Relaxed structures: amorphous SiO2/HfO2 with an oxide layer of 50% Ba and 50% Ho

Each slab has the added oxide between SiO2 below and HfO2 above. Learned potentials melted, quenched and relaxed it. DFT then relaxed only its middle, for up to 12 steps.

A slab (Ba4Hf24Ho4O106Si24), relaxed in r2SCAN:
162
Lattice="10.5 0 0 0 10.5 0 0 0 29" pbc="T T F"
O 8.869 8.301 5.077
O 10.175 5.834 5.198
O 0.759 0.532 5.334
O 6.502 7.397 5.324
O 6.655 10.052 5.327
O 0.396 3.266 5.38
O 6.299 2.237 5.463
O 8.28 4 5.478
O 0.887 8.255 5.639
Si 7.415 8.677 5.721
Si 10.03 7.358 5.765
Si 9.808 4.388 5.873
O 5.803 4.938 5.876
Si 6.811 3.659 6.07
Si 0.844 1.93 6.185
Si 6.358 0.833 6.308
Si 0.954 9.727 6.32
Si 6.037 6.415 6.519
O 2.39 1.992 6.748
O 4.859 0.7 7.024
O 2.43 9.941 6.988
O 7.738 0.859 7.207
O 4.779 7.23 7.161
O 9.678 7.114 7.328
O 10.159 9.803 7.342
O 10.222 1.77 7.385
O 7.6 8.695 7.364
Si 3.263 0.778 7.458
O 9.866 4.404 7.487
O 6.827 3.411 7.666
O 7.197 6.24 7.678
Si 9.21 0.554 7.854
Si 8.287 7.394 8.096
O 2.878 5.903 8.229
O 4.265 3.652 8.485
Si 3.914 7.117 8.504
O 1.53 3.776 8.853
Si 0.05 4.468 8.928
Si 5.816 3.322 8.952
Si 2.964 4.475 9.005
O 3.35 0.915 9.053
O 3.106 8.347 9.192
O 8.991 0.28 9.433
O 0.257 5.989 9.386
O 5.041 6.751 9.644
O 8.644 7.512 9.646
O 6.09 1.954 9.667
O 9.572 3.823 10.038
Ba 6.11 9.959 9.951
O 6.012 4.398 10.252
Si 10.035 7.006 10.441
O 3.414 4.858 10.522
Si 2.303 8.529 10.649
Si 3.096 0.924 10.685
Si 4.9 5.513 10.703
O 0.811 7.96 10.689
O 2.18 10.1 10.915
Si 9.063 0.125 11.136
O 2.115 2.16 11.065
O 4.461 0.853 11.504
O 7.626 0.726 11.58
O 10.23 1.148 11.637
Si 9.419 4.357 11.6
O 9.152 9.127 11.646
O 9.549 6.019 11.655
O 3.247 7.929 11.811
Ho 6.484 2.451 11.916
Si 0.874 2.148 12.12
O 8.1 3.806 12.233
O 4.962 6.034 12.207
O 0.316 3.722 12.273
Si 3.597 6.728 12.889
O 2.333 5.772 13.036
O 1.445 1.943 13.603
O 6.048 2.037 13.976
Ba 8.487 8.146 14.099
Hf 1.494 4.242 14.245
O 4.109 7.423 14.273
Ba 4.449 10.381 14.541
O 5.555 4.615 14.632
O 6.901 9.754 14.612
O 0.077 5.255 14.975
Si 5.533 3.078 15.138
O 9.505 2.226 15.348
O 2.975 5.002 15.394
Hf 0.635 1.02 15.475
O 9.843 9.917 15.532
Ho 7.804 0.94 15.589
O 4.098 2.62 15.683
Hf 4.723 6.061 15.758
Ba 1.504 7.456 15.834
O 2.23 10.222 15.76
O 1.387 3.027 15.942
O 6.688 2.855 16.285
Ho 9.997 3.948 16.883
Hf 2.876 3.804 17.149
O 6.07 5.874 17.147
O 3.555 6.504 17.321
O 4.376 9.815 17.446
O 0.611 0.819 17.462
O 8.101 0.218 17.577
O 8.468 5.272 17.681
O 1.299 5.09 17.763
O 8.997 7.917 17.885
Hf 9.839 9.677 17.872
Hf 2.491 10.488 17.88
Hf 6.892 3.973 18.02
O 2.853 2.041 18.099
O 4.668 4.081 18.147
O 1.261 8.64 18.144
O 8.692 2.838 18.289
Hf 4.818 6.177 19.006
Hf 8.292 6.612 19.149
O 6.26 7.678 19.123
Hf 8.053 1.238 19.32
O 6.372 2.433 19.26
Hf 1.628 6.576 19.264
Hf 4.973 9.221 19.258
O 3.523 7.755 19.498
Ho 4.31 2.406 19.666
O 6.654 5.204 19.733
O 10.183 6.03 19.737
O 9.718 10.448 19.697
O 3.368 0.065 19.761
O 3.051 5.193 19.817
O 6.519 10.408 19.845
O 1.344 1.301 21.427
O 4.848 1.296 21.426
O 8.352 1.3 21.43
O 4.85 6.547 21.435
O 8.355 6.549 21.434
O 1.348 6.552 21.439
O 1.351 4.024 21.634
O 4.847 4.02 21.624
O 8.353 4.023 21.629
O 1.352 9.271 21.626
O 4.853 9.269 21.62
O 8.356 9.272 21.624
Hf 3.1 5.138 21.922
Hf 6.6 5.137 21.915
Hf 10.102 5.14 21.923
Hf 3.102 10.386 21.906
Hf 6.604 10.387 21.91
Hf 10.103 10.391 21.912
Hf 1.349 2.549 23.017
Hf 4.848 2.549 23.012
Hf 8.35 2.551 23.016
Hf 1.353 7.805 23.021
Hf 4.853 7.803 23.016
Hf 8.355 7.803 23.017
O 3.098 1.255 23.377
O 6.599 1.256 23.382
O 10.1 1.258 23.387
O 3.102 3.697 23.449
O 6.597 3.697 23.439
O 10.099 3.7 23.449
O 3.102 6.51 23.393
O 6.605 6.507 23.387
O 10.101 6.511 23.396
O 6.603 8.949 23.438
O 3.105 8.952 23.44
O 10.103 8.954 23.444

A slab (Ba4Hf24Ho4O106Si24), relaxed in r2SCAN:
162
Lattice="10.5 0 0 0 10.5 0 0 0 29" pbc="T T F"
O 4.819 0.511 5.165
O 2.461 5.691 5.329
O 5.513 8.206 5.317
O 1.726 8.403 5.432
O 7.354 10.024 5.433
O 10.147 10.12 5.405
O 2.208 0.648 5.493
O 3.628 3.132 5.519
O 5.112 5.533 5.506
O 7.657 6.452 5.47
O 10.402 6.494 5.699
Si 3.611 1.467 5.842
Si 5.764 9.775 5.76
Si 3.704 4.766 5.932
Si 6.106 6.777 5.909
Si 1.202 9.896 5.912
Si 1.471 6.856 5.966
Si 8.765 9.824 6.25
Si 8.962 6.721 6.441
O 8.879 8.307 6.846
O 8.666 0.412 7.439
O 3.866 1.414 7.442
O 5.441 9.821 7.367
O 6.324 6.992 7.514
O 1.096 9.805 7.516
O 8.414 3.063 7.587
O 3.632 4.993 7.552
O 1.766 6.825 7.575
O 8.94 5.704 7.721
Si 7.987 1.631 8.236
Si 5.03 0.634 8.259
O 6.371 1.542 8.309
Si 3.048 6.274 8.397
Si 8.961 4.293 8.517
O 4.09 7.516 8.595
O 1.333 1.43 8.843
O 0.04 3.918 8.878
Si 5.717 7.483 8.963
Si 1.178 10.306 9.003
O 10.219 10.023 9.622
O 4.335 0.531 9.676
O 7.87 4.41 9.716
O 8.4 1.571 9.764
Si 0.882 2.697 9.755
O 6.4 8.773 9.796
O 2.439 5.902 9.872
O 2.171 9.402 9.904
O 5.949 6.254 9.979
O 2.305 3.274 10.313
O 5.21 3.823 10.302
Si 9.414 0.575 10.485
Si 6.514 4.841 10.514
O 0.001 1.826 10.947
Si 3.778 3.513 11.042
Si 4.566 0.663 11.263
Si 6.897 9.452 11.293
O 8.466 10.082 11.38
O 6.124 0.395 11.497
Si 2.429 5.993 11.502
Si 2.416 9.08 11.491
O 4.051 2.106 11.838
O 3.018 7.515 11.814
O 3.718 9.966 11.897
O 3.493 4.826 11.981
O 6.95 5.014 12.04
O 1.059 5.737 12.326
O 1.173 9.386 12.402
O 6.562 8.488 12.498
Si 7.681 5.081 13.516
O 9.157 5.868 13.48
Ba 9.374 1.208 13.569
Ho 4.862 7.584 13.608
Si 0.271 5.769 13.812
O 7.952 3.579 13.996
O 6.667 6.022 14.398
O 3.809 9.205 14.451
Ho 1.585 9.361 14.554
O 3.739 6.155 14.715
O 0.76 7.079 14.659
O 7.008 0.983 14.807
O 0.582 4.476 14.771
O 1.206 0.872 14.881
Ba 3.018 2.72 15.154
O 9.859 9.672 15.18
O 5.536 3.671 15.466
Ho 5.591 10.094 15.498
Hf 7.225 2.693 15.81
O 9.298 1.997 15.931
Hf 5.22 5.52 15.976
O 5.525 7.828 16.014
Ba 8.704 7.642 16.09
Ho 2.213 6.457 16.358
O 4.495 1.041 16.454
Hf 10.141 3.731 16.627
O 8.3 4.398 16.643
Hf 10.425 0.376 16.651
O 3.504 4.888 16.895
O 1.317 2.374 17.066
O 1.444 9.431 17.097
O 0.451 5.584 17.406
O 6.364 9.748 17.66
O 6.812 2.208 17.808
O 9.128 9.803 17.751
O 5.881 6.1 17.877
O 3.215 7.474 18.092
Hf 5.152 8.14 18.058
Hf 4.961 1.14 18.365
O 9.887 2.711 18.442
O 3.483 2.365 18.845
O 8.807 7.111 18.752
O 3.998 9.817 18.785
Hf 2.084 9.211 18.976
Hf 1.444 2.392 19.056
Hf 10.412 5.96 19.285
Hf 7.822 9.842 19.284
Hf 8.059 2.654 19.401
Ba 3.791 4.93 19.411
Hf 7.289 5.923 19.363
O 1.216 0.496 19.614
O 8.869 4.654 19.594
O 8.813 0.872 19.839
O 1.146 4.3 19.817
O 0.958 7.668 19.785
O 6.309 7.811 19.769
O 6.285 0.697 19.875
O 6.356 4.156 19.866
O 2.358 2.475 21.464
O 7.611 2.476 21.482
O 2.354 5.974 21.464
O 7.606 5.979 21.482
O 2.36 9.489 21.465
O 7.615 9.485 21.483
O 5.085 2.478 21.674
O 10.329 2.476 21.669
O 5.081 5.98 21.668
O 10.326 5.975 21.665
O 5.086 9.481 21.674
O 10.332 9.477 21.67
Hf 0.942 4.226 21.948
Hf 0.941 7.726 21.947
Hf 0.946 0.728 21.951
Hf 6.2 0.729 21.968
Hf 6.196 4.228 21.964
Hf 6.196 7.729 21.965
Hf 3.606 2.477 23.055
Hf 8.863 2.473 23.065
Hf 3.604 5.977 23.053
Hf 8.86 5.974 23.064
Hf 3.608 9.481 23.053
Hf 8.865 9.476 23.065
O 2.315 0.733 23.426
O 7.569 0.728 23.444
O 2.311 4.229 23.421
O 7.565 4.227 23.438
O 2.312 7.73 23.416
O 7.566 7.728 23.439
O 4.755 0.728 23.487
O 10.012 0.725 23.485
O 4.751 4.23 23.482
O 10.008 4.225 23.483
O 4.751 7.728 23.484
O 10.008 7.722 23.48

A slab (Ba4Hf24Ho4O106Si24), relaxed in r2SCAN:
162
Lattice="10.5 0 0 0 10.5 0 0 0 29" pbc="T T F"
O 3.032 5.545 5.026
O 3.666 2.724 5.102
O 1.016 7.548 5.06
O 8.821 7.913 5.327
O 10.329 9.98 5.251
O 4.324 0.111 5.487
O 6.169 8.656 5.451
O 1.853 0.997 5.633
O 9.912 2.078 5.747
O 6.963 6.157 5.691
Si 2.386 6.914 5.707
O 3.54 8.05 5.688
Si 10.304 8.427 5.729
Si 3.625 4.202 5.792
Si 3.38 1.358 5.954
Si 7.364 7.682 5.994
Si 4.714 9.126 6.032
Si 0.332 0.782 6.069
O 7.902 3.769 6.179
O 5.187 4.408 6.159
O 10.488 4.592 6.471
Si 6.7 4.818 6.536
Si 9.413 3.357 6.614
O 2.556 3.998 7.015
O 1.871 6.428 7.191
Si 1.29 4.928 7.427
O 10.494 8.426 7.359
O 3.558 1.579 7.561
O 7.48 7.823 7.594
O 4.841 9.188 7.633
O 0.295 0.471 7.673
O 6.347 1.845 7.667
O 6.757 5.049 8.148
O 9.469 2.91 8.175
Si 4.898 2 8.372
Si 10.331 9.633 8.448
O 4.723 3.605 8.775
O 8.746 9.809 8.848
Ho 7.956 1.763 8.967
O 1.028 4.794 9.008
Si 7.79 8.431 9.047
Si 5.034 9.655 9.177
Si 5.975 4.379 9.419
O 4.969 0.765 9.486
O 6.497 9.134 9.68
O 0.687 9.614 9.794
O 1.532 7.216 10.034
O 8.561 7.382 9.988
O 7.013 3.319 10.089
O 3.977 8.862 10.073
Si 1.27 5.647 10.352
O 5.31 5.349 10.556
Si 1.08 8.501 10.903
O 2.593 5.124 11.146
O 10.336 5.651 11.151
Si 9.283 6.921 11.433
Si 4.094 5.513 11.727
Si 3.807 8.659 11.68
O 10.268 8.19 11.796
O 2.223 8.969 11.91
O 4.122 7.119 12.053
Ba 7.215 4.328 12.511
O 4.679 9.757 12.467
O 8.304 6.59 12.598
O 4.484 4.614 12.981
O 4.91 1.818 13.549
Si 4.284 0.319 13.672
O 8.827 2.934 13.886
O 2.708 0.4 13.977
Ba 0.476 1.558 14.307
Hf 4.564 3.392 14.912
O 6.607 3.861 15.045
O 4.802 10.213 15.118
Si 8.237 3.472 15.301
Ba 10.255 6.995 15.357
O 2.697 2.585 15.53
O 8.734 4.975 15.665
O 9.745 10.179 15.696
O 4.357 5.19 15.867
Hf 3.402 0.813 16.181
O 2.312 7.1 16.221
Ba 7.144 10.289 16.175
O 5.059 2.144 16.459
O 8.503 2.396 16.458
Ho 6.809 5.858 16.452
Si 3.771 6.537 16.577
O 5.137 7.466 16.625
O 8.202 7.582 16.597
O 1.669 10.385 16.655
Si 0.092 10.353 17.034
O 10.306 1.152 18.006
O 3.473 1.147 18.217
O 3.626 6.355 18.237
O 10.322 9.164 18.17
O 6.87 3.905 18.259
O 10.304 6.564 18.267
O 6.919 1.279 18.391
O 10.305 3.768 18.446
O 3.513 3.734 18.468
O 6.865 6.499 18.498
Ho 1.718 7.706 18.495
O 3.555 8.981 18.52
O 6.865 9.079 18.5
Hf 5.171 2.473 18.609
Ho 1.657 2.575 18.614
Hf 8.601 2.555 18.573
Hf 8.618 7.663 18.65
Hf 5.199 7.779 18.855
Hf 10.417 5.171 19.899
Hf 3.424 5.069 19.968
Hf 6.896 5.076 20.003
O 1.714 6.204 20.009
Hf 3.375 10.37 19.952
Hf 10.418 10.368 20.029
Hf 6.918 10.451 19.986
O 1.61 0.99 20.061
O 5.112 1.032 20.112
O 8.755 1.059 20.068
O 8.657 6.246 20.17
O 5.116 6.286 20.264
O 8.732 8.992 20.347
O 5.241 3.706 20.379
O 8.536 3.71 20.355
O 1.661 3.757 20.422
O 1.581 8.999 20.368
O 5.214 9.04 20.47
O 3.411 4.876 22.073
O 6.907 4.875 22.076
O 10.401 4.877 22.077
O 3.412 10.131 22.071
O 6.915 10.125 22.08
O 10.405 10.129 22.076
O 6.906 2.348 22.265
O 3.408 2.355 22.266
O 10.405 2.352 22.265
O 3.414 7.606 22.256
O 6.916 7.601 22.268
O 10.41 7.604 22.268
Hf 1.656 3.472 22.558
Hf 5.16 3.473 22.56
Hf 8.655 3.471 22.558
Hf 1.663 8.724 22.554
Hf 5.166 8.724 22.555
Hf 8.662 8.724 22.566
Hf 3.409 6.141 23.65
Hf 3.41 0.889 23.655
Hf 6.908 0.887 23.661
Hf 10.408 0.888 23.657
Hf 6.909 6.136 23.658
Hf 10.407 6.138 23.657
O 8.657 4.847 24.028
O 1.657 4.852 24.022
O 5.16 4.85 24.028
O 1.664 10.1 24.022
O 5.16 10.1 24.024
O 8.663 10.099 24.037
O 1.657 2.04 24.085
O 5.157 2.041 24.09
O 8.656 2.039 24.086
O 1.663 7.291 24.079
O 5.157 7.292 24.08
O 8.659 7.289 24.093

A slab (Ba4Hf24Ho4O106Si24), relaxed in r2SCAN:
162
Lattice="10.5 0 0 0 10.5 0 0 0 29" pbc="T T F"
O 9.397 2.346 5.052
O 0.727 4.237 5.085
O 8.346 4.826 5.059
O 1.41 1.772 5.521
Si 9.644 3.925 5.454
O 10.32 10.194 5.543
O 3.377 3.662 5.729
O 6.551 6.678 5.665
Si 10.37 1.303 5.838
Si 1.814 3.294 5.932
O 2.364 9.515 6.047
Si 7.235 5.285 6.175
O 6.019 4.172 6.32
O 4.699 8.564 6.271
Si 0.819 9.331 6.497
O 4.219 6.012 6.59
Si 4.443 4.417 6.713
Si 5.361 7.169 6.657
O 0.429 7.787 6.826
O 9.6 4.135 7.041
Si 3.451 9.07 7.175
O 9.992 1.498 7.419
O 1.483 3.366 7.53
O 7.773 5.666 7.685
O 2.749 7.837 8.013
O 0.869 9.965 7.998
O 4.112 3.984 8.238
Si 0.24 4.218 8.159
Si 1.226 7.245 8.174
O 5.928 7.349 8.185
O 4.053 10.207 8.178
O 0.948 5.666 8.271
Si 10.428 0.563 8.673
Si 6.964 6.329 8.877
O 6.497 9.995 9.14
O 9.067 10.489 9.376
Si 4.914 10.002 9.506
O 6.292 5.046 9.568
O 0.768 7.815 9.643
O 10.316 3.88 9.697
Si 4.847 4.342 9.66
O 0.721 1.306 9.818
O 7.84 7.137 9.941
Si 7.67 10.468 10.159
O 4.488 8.652 10.284
O 3.981 5.438 10.434
O 4.602 0.72 10.495
O 5.148 3.165 10.708
O 7.147 1.368 10.805
Si 0.43 4.137 11.195
O 1.621 5.221 11.171
Si 5.597 1.716 11.277
Si 0.774 1.233 11.43
Si 7.549 7.725 11.415
O 7.683 9.346 11.379
Ho 1.207 8.418 11.647
Si 3.065 5.621 11.732
O 1.109 2.789 11.812
Si 4.612 8.189 11.829
O 1.823 0.114 11.867
O 6.032 7.33 11.931
O 3.24 7.25 12.026
O 9.839 0.957 12.176
O 9.765 4.704 12.189
O 8.597 7.037 12.388
O 5.472 1.667 12.86
O 4.563 9.356 12.877
O 3.662 4.832 13.002
Si 9.782 6.128 13.076
O 0.739 6.755 13.068
Ba 6.584 4.545 13.271
O 10.477 9.151 13.267
Si 9.764 0.048 13.566
Ho 6.136 10.3 14.039
O 8.248 10.466 14.133
Ba 2.838 1.201 14.185
O 9.225 5.777 14.532
Si 3.269 4.546 14.632
O 2.024 3.564 14.654
O 0.028 0.754 14.848
O 7.474 2.919 15.018
O 4.63 3.799 15.225
O 6.503 5.961 15.304
O 3.161 5.953 15.393
Ba 10.101 3.43 15.466
O 5.628 8.802 15.523
O 5.116 0.873 15.688
Ba 1.203 7.844 15.717
O 8.855 8.422 15.994
Hf 6.057 2.599 16.206
Hf 8.142 6.609 16.192
Ho 9.049 10.487 16.395
O 2.722 10.348 16.575
Ho 4.903 5.925 16.827
Hf 4.629 9.627 16.89
O 9.352 5.3 17.185
O 7.332 1.157 17.341
O 3.745 7.886 17.46
O 0.145 2.053 17.646
O 6.059 3.943 17.692
O 6.812 6.847 17.781
O 0.001 10.084 17.93
O 10.445 7.434 18.033
Hf 1.741 0.732 18.15
O 3.075 2.373 18.211
O 3.203 5.577 18.522
O 5.726 9.499 18.635
Hf 9.996 5.701 19.038
Hf 7.03 0.477 19.157
O 2.009 9.355 19.242
Hf 3.121 7.495 19.341
O 0.927 4.271 19.417
Hf 6.849 7.858 19.445
Hf 10.492 8.744 19.441
O 8.299 9.367 19.365
Hf 10.137 2.67 19.474
Hf 3.03 3.826 19.5
O 8.636 4.151 19.499
Hf 6.535 3.611 19.634
O 5.616 1.745 19.765
O 1.283 1.541 20.024
O 8.479 1.584 20.018
O 8.585 6.853 20.022
O 5.008 7.163 20.023
O 4.888 4.379 20.137
O 1.258 6.927 20.05
O 3.231 2.915 21.634
O 6.731 2.917 21.635
O 10.225 2.919 21.636
O 3.23 8.166 21.646
O 6.732 8.168 21.647
O 10.224 8.17 21.648
O 3.233 0.388 21.831
O 6.734 0.388 21.835
O 10.232 0.39 21.835
O 3.233 5.641 21.838
O 6.735 5.642 21.839
O 10.233 5.643 21.842
Hf 1.483 1.504 22.117
Hf 4.984 1.503 22.117
Hf 8.482 1.506 22.12
Hf 1.483 6.756 22.131
Hf 4.985 6.755 22.131
Hf 8.483 6.759 22.134
Hf 3.233 4.166 23.22
Hf 6.734 4.165 23.223
Hf 10.233 4.167 23.223
Hf 3.233 9.422 23.226
Hf 6.733 9.421 23.229
Hf 10.232 9.423 23.23
O 1.484 0.069 23.648
O 4.982 0.068 23.649
O 1.482 2.873 23.588
O 4.983 2.872 23.589
O 8.481 2.873 23.595
O 1.48 8.127 23.601
O 4.982 8.126 23.603
O 8.48 8.127 23.609
O 8.483 0.07 23.651
O 1.486 5.314 23.654
O 4.983 5.312 23.653
O 8.485 5.314 23.655

A slab (Ba4Hf24Ho4O106Si24), relaxed in r2SCAN:
162
Lattice="10.5 0 0 0 10.5 0 0 0 30" pbc="T T F"
O 9.19 0.723 5.486
O 6.332 1.3 5.465
O 3.861 0.31 5.629
O 1.359 10.039 5.712
O 3.289 8.157 5.892
O 3.444 5.372 6.045
Si 7.74 1.018 6.24
Si 4.929 1.329 6.319
Si 2.856 9.693 6.275
Si 10.483 0.13 6.357
O 4.402 2.863 6.399
Si 3.821 6.833 6.671
O 5.456 6.79 6.689
O 1.947 3.514 7.044
Si 3.469 4.04 6.995
O 7.414 4.981 6.958
O 7.447 10.14 7.022
O 8.003 7.577 7.055
O 0.426 1.409 7.227
O 7.867 2.301 7.226
O 9.841 3.925 7.193
O 9.927 9.384 7.231
Si 6.879 6.454 7.383
Si 0.567 2.962 7.619
Si 8.284 3.799 7.654
Si 8.409 9.022 7.66
O 5.157 0.792 7.853
O 3.045 9.826 7.905
O 3.082 6.84 8.15
O 3.98 4.497 8.5
O 5.314 8.679 8.673
Si 4.472 10.071 8.678
O 6.716 6.516 9.002
O 0.556 2.949 9.237
O 8.104 3.951 9.246
O 8.279 9.181 9.252
Si 3.376 5.743 9.372
Si 5.685 7.483 9.753
Ba 0.825 8.779 9.783
O 3.072 2.466 10.067
O 4.526 0.268 10.151
O 1.239 0.544 10.2
O 5.744 2.963 10.225
Si 1.468 2.093 10.311
O 2.182 5.269 10.296
O 4.479 6.566 10.272
Si 7.271 3.494 10.58
Si 4.481 1.929 10.672
Si 7.889 9.002 10.844
O 6.448 8.224 10.969
O 7.948 2.285 11.387
O 10.337 5.559 11.42
O 7.62 4.799 11.526
O 1.738 7.501 11.469
O 9.035 8.169 11.591
O 7.673 10.368 11.611
Si 1.463 5.955 11.679
O 1.024 2.679 11.764
O 4.505 1.79 12.239
Si 9.061 5.077 12.302
Si 8.016 1.181 12.564
Ba 5.064 9.854 12.885
O 9.62 1.169 13.024
Si 0.072 2.573 13.063
O 9.45 3.742 13.112
O 2.015 5.383 13.069
Si 9.12 7.827 13.244
O 8.746 6.249 13.388
O 7.063 1.099 13.832
O 0.046 8.259 13.796
Ba 3.442 3.423 13.934
O 8.054 8.65 14.142
O 3.162 8.97 14.166
O 1.01 2.642 14.324
Ho 9.893 10.107 14.95
O 4.115 0.794 15.09
Ba 1.781 7.045 15.24
O 1.461 0.208 15.311
Si 2.983 10.104 15.291
Ho 6.081 1.041 16.031
O 9.291 1.391 16.119
O 7.159 3.107 16.333
Ho 7.701 7.772 16.312
Ho 1.122 2.177 16.437
O 2.759 3.669 16.529
O 9.736 8.842 16.619
O 6.627 9.559 16.577
Si 8.703 2.761 16.73
O 9.957 3.796 16.651
O 6.326 6.041 16.677
O 3.196 9.351 16.698
Hf 6.624 4.659 17.946
O 5.367 0.891 18.102
O 1.171 0.29 18.227
O 8.481 5.488 18.349
O 8.496 2.839 18.384
O 4.9 3.609 18.423
O 1.218 5.463 18.353
O 8.07 8.163 18.444
O 8.318 0.204 18.504
O 1.222 2.909 18.537
Hf 2.905 4.162 18.49
O 1.292 8.214 18.459
O 4.783 8.556 18.633
Hf 2.891 9.492 18.642
Hf 9.993 9.494 18.609
Hf 10.088 4.329 18.834
Hf 6.531 9.695 18.758
O 3.304 5.894 19.562
O 6.343 5.869 19.624
O 3.188 0.59 19.857
Hf 4.986 1.954 19.852
Hf 1.327 6.866 19.917
Hf 1.323 1.532 19.999
Hf 8.308 1.588 20.035
Hf 8.262 6.855 19.957
Hf 4.829 7.133 20.03
O 10.107 0.471 20.217
O 6.509 0.522 20.306
O 3.082 3.08 20.323
O 10.074 5.775 20.281
O 9.978 8.264 20.302
O 6.662 3.04 20.402
O 10.037 3.033 20.45
O 2.964 8.282 20.445
O 6.609 8.295 20.477
O 1.32 1.893 22.076
O 4.816 1.894 22.078
O 8.319 1.894 22.077
O 1.32 7.144 22.081
O 4.817 7.143 22.082
O 8.316 7.145 22.081
O 1.317 4.415 22.269
O 4.818 4.416 22.274
O 8.318 4.416 22.272
O 1.317 9.665 22.272
O 4.821 9.668 22.271
O 8.317 9.665 22.275
Hf 3.067 3.298 22.562
Hf 6.567 3.299 22.562
Hf 10.067 3.298 22.562
Hf 3.068 8.548 22.565
Hf 6.566 8.547 22.568
Hf 10.067 8.548 22.566
Hf 1.318 0.632 23.658
Hf 4.819 0.632 23.659
Hf 8.318 0.631 23.66
Hf 1.318 5.881 23.66
Hf 4.817 5.882 23.663
Hf 8.318 5.882 23.661
O 3.066 1.922 24.034
O 6.569 1.916 24.029
O 10.067 1.918 24.03
O 3.067 7.172 24.037
O 6.565 7.167 24.037
O 10.068 7.169 24.035
O 3.065 4.73 24.088
O 6.569 4.726 24.091
O 10.068 4.728 24.089
O 3.069 9.982 24.087
O 6.567 9.976 24.096
O 10.068 9.978 24.092

A slab (Ba4Hf24Ho4O106Si24), relaxed in r2SCAN:
162
Lattice="10.5 0 0 0 10.5 0 0 0 29" pbc="T T F"
O 3.067 4.83 5.09
O 5.625 4.54 5.21
O 4.667 7.1 5.158
O 2.52 8.545 5.285
O 5.421 1.825 5.47
O 1.335 2.779 5.499
O 0.708 10.421 5.542
Si 4.436 5.567 5.604
O 0.04 7.7 5.62
O 4.965 9.688 5.602
O 9.241 5.176 5.73
Si 4.02 8.399 5.894
O 3.071 0.876 5.991
O 7.597 3.036 5.969
Si 1.106 8.886 6.002
Si 1.522 1.25 6.105
Si 5.995 3.208 6.074
Si 2.011 4.146 6.132
Si 4.64 0.647 6.236
Si 10.241 6.297 6.397
O 1.077 5.396 6.586
Si 8.636 4.002 6.699
O 4.352 5.691 7.224
O 9.753 3.099 7.441
O 2.792 3.655 7.485
O 3.855 8.33 7.524
O 1.115 1.322 7.65
O 5.402 3.393 7.599
O 1.316 8.785 7.629
O 5.012 0.699 7.82
O 9.558 6.74 7.817
O 7.817 4.798 7.856
Si 4.153 4.334 8.084
Si 10.461 2.067 8.458
Si 2.661 8.774 8.546
Si 8.626 5.834 8.785
O 9.358 1.029 8.981
Si 4.166 0.713 9.292
O 3.104 9.978 9.414
O 1.957 7.472 9.519
O 10.03 5.404 9.645
O 0.688 2.851 9.661
O 4.471 4.506 9.666
O 7.921 6.982 9.69
O 3.086 1.838 9.853
Si 0.758 6.452 10.19
O 5.229 0.451 10.449
Si 9.431 0.519 10.514
O 8.888 9.502 10.505
Si 1.638 2.004 10.67
Si 8.724 7.922 10.786
O 0.559 0.678 10.961
O 6.709 3.447 10.975
O 10.274 7.495 11.028
Si 5.384 4.415 11.05
O 5.405 8.384 11.098
O 1.588 5.564 11.233
O 8.424 1.38 11.41
O 5.956 5.874 11.427
Si 5.117 9.879 11.716
Si 7.892 2.835 11.971
O 1.87 2.724 12.081
Si 6.167 7.326 12.06
O 7.789 7.726 12.091
O 4.358 4.005 12.233
O 9.223 3.624 12.318
O 3.714 9.911 12.517
O 6.279 10.376 12.692
Hf 2.61 4.906 12.756
Ba 1.263 8.973 12.929
O 7.086 2.604 13.389
O 3.095 6.589 13.523
O 5.88 7.558 13.617
Ba 4.453 1.65 13.727
Ho 0.204 2.649 13.656
Ho 7.443 9.328 14.153
O 0.73 0.726 14.279
O 9.492 8.61 14.348
O 1.618 4.21 14.394
O 8.306 0.713 14.803
Si 7.711 2.201 14.867
Ho 4.07 7.917 14.942
O 9.041 3.109 15.243
O 5.651 9.803 15.578
O 3.844 3.188 15.657
Ba 7.973 6.409 15.684
O 1.932 8.664 15.691
O 6.463 2.484 15.84
Ho 10.233 10.058 15.786
O 5.505 6.999 16.179
Hf 2.43 4.436 16.35
O 7.922 9.012 16.591
O 2.944 6.299 16.712
Si 6.511 9.745 16.975
O 0.558 4.385 17.136
Hf 4.966 2.595 17.208
O 10.023 1.217 17.267
Hf 9.49 3.142 17.319
O 8.141 4.63 17.33
Hf 1.744 7.891 17.534
O 6.901 0.687 17.7
O 4.092 0.865 17.734
O 5.205 4.744 17.819
O 0.555 9.491 18.046
O 3.048 3.428 18.065
Hf 5.17 6.907 18.052
O 5.667 8.978 18.157
O 0.398 6.687 18.349
O 7.106 6.691 18.428
O 3.375 8.187 18.649
O 8.27 2.928 19.022
Hf 0.372 0.822 19.09
O 0.313 2.865 19.099
Hf 7.251 4.76 19.137
Hf 3.976 10.093 19.213
O 5.693 2.875 19.349
Hf 0.463 4.891 19.354
Ba 8.904 8.179 19.412
Hf 7.23 1.347 19.52
Hf 4.053 4.202 19.6
O 2.202 0.402 19.917
O 9.072 0.41 19.951
O 2.297 5.306 19.992
O 9.091 5.454 19.996
O 5.431 5.645 20.046
O 5.597 0.308 20.107
O 0.376 4.21 21.661
O 3.873 4.208 21.663
O 7.373 4.209 21.661
O 0.375 9.46 21.66
O 3.873 9.458 21.661
O 7.375 9.459 21.658
O 0.376 1.487 21.854
O 3.875 1.486 21.855
O 7.374 1.486 21.854
O 0.376 6.737 21.855
O 3.875 6.735 21.858
O 7.376 6.735 21.854
Hf 2.124 0.373 22.145
Hf 5.624 0.373 22.143
Hf 9.125 0.374 22.143
Hf 2.124 5.622 22.146
Hf 5.625 5.622 22.146
Hf 9.126 5.623 22.145
Hf 0.376 2.958 23.244
Hf 3.875 2.958 23.245
Hf 7.375 2.958 23.244
Hf 0.375 8.21 23.244
Hf 3.876 8.208 23.245
Hf 7.376 8.209 23.242
O 2.122 4.253 23.621
O 5.624 4.254 23.62
O 9.125 4.252 23.617
O 2.123 9.503 23.618
O 5.626 9.504 23.617
O 9.123 9.503 23.615
O 2.126 1.811 23.669
O 5.625 1.813 23.669
O 9.124 1.811 23.668
O 2.125 7.062 23.67
O 5.626 7.064 23.668
O 9.125 7.062 23.669
